Relaxed structures from a DFT study of the etch step (*Si)2(*SiH)Ge(OH) + H2O(g) + H2O(g) → (*Si)(*SiH)Ge(OH)2 + *SiH + H2O(g) (H2O breaking the Ge-Si back bond, with a second H2O as the proton's relay) on Si0.5Ge0.5(100)-(2×1), with one H on each dimer atom

They can include metastable forms, forms that only their symmetry keeps from distorting, and reference structures, such as a clean host or a free molecule. Many lattices were held, and may come from another functional. Learned potentials proposed many of the starting structures, and made any amorphous part.

A slab (28 Ge, 26 H, 2 O and 28 Si atoms), relaxed in r2SCAN+rVV10 with the first 32 atoms held:
84
Lattice="11.0667 0 0 0 11.0667 0 0 0 27.5" pbc="T T F"
H 3.598 0.842 6.015
H 9.121 0.841 6.005
H 4.704 1.916 6.021
H 10.257 1.954 6.036
H 0.807 3.582 6.037
H 6.372 3.599 6.017
H 1.93 4.685 6.029
H 7.483 4.721 6.046
H 9.133 6.326 6.044
H 3.584 6.371 6
H 4.724 7.489 6.036
H 10.237 7.505 6.044
H 0.831 9.102 6.049
H 6.342 9.119 6.042
H 1.928 10.234 6.017
H 7.467 10.225 6.018
Ge 2.767 0 6.959
Ge 8.3 0 6.959
Si 0 2.767 6.959
Ge 5.533 2.767 6.959
Ge 2.767 5.533 6.959
Si 8.3 5.533 6.959
Si 0 8.3 6.959
Si 5.533 8.3 6.959
Si 1.383 1.383 8.343
Ge 6.917 1.383 8.343
Si 4.15 4.15 8.343
Ge 9.683 4.15 8.343
Si 1.383 6.917 8.343
Si 6.917 6.917 8.343
Ge 4.15 9.683 8.343
Ge 9.683 9.683 8.343
Si 2.723 2.81 9.672
Si 0.054 5.521 9.708
Ge 5.542 5.527 9.717
Ge 2.722 8.294 9.734
Si 8.26 8.305 9.691
Si 5.561 11.046 9.718
Ge 11.063 0.041 9.774
Ge 8.341 2.723 9.799
Ge 4.127 1.388 10.978
Ge 9.677 6.919 11.002
Si 1.363 4.128 11.133
Si 6.948 4.159 11.063
Si 1.376 9.698 11.095
Ge 4.13 6.917 11.164
Ge 6.916 9.664 11.184
Si 9.715 1.372 11.267
Si 2.775 0.003 12.35
Ge 5.553 2.769 12.37
Si 8.286 5.556 12.352
Ge 11.039 8.32 12.446
Si 0.036 2.77 12.582
Ge 2.755 5.487 12.596
Si 5.468 8.305 12.57
Ge 8.35 11.02 12.718
Si 6.873 6.819 13.734
Si 1.498 1.329 13.802
Si 4.099 9.796 13.82
Ge 4.255 4.09 13.946
Ge 9.625 4.25 13.86
Ge 1.361 6.982 13.943
Ge 6.842 1.45 13.964
Si 9.85 9.634 14.062
H 7.776 7.76 14.441
Si 5.003 0.461 15.121
Ge 3.282 2.202 15.143
Si 6.063 5.113 15.134
Ge 2.308 8.916 15.135
Si 0.598 10.68 15.104
Ge 7.772 3.354 15.191
Si 10.717 5.904 15.2
Ge 9.556 7.954 15.832
H 5.335 0.028 16.509
H 0.301 0.086 16.482
H 0.15 5.335 16.49
H 5.692 5.552 16.506
H 2.83 2.542 16.582
H 8.192 3.016 16.64
H 2.736 8.562 16.58
O 8.013 7.881 16.751
O 10.615 8.558 17.184
H 0.292 7.973 17.365
H 8.249 8.074 17.668
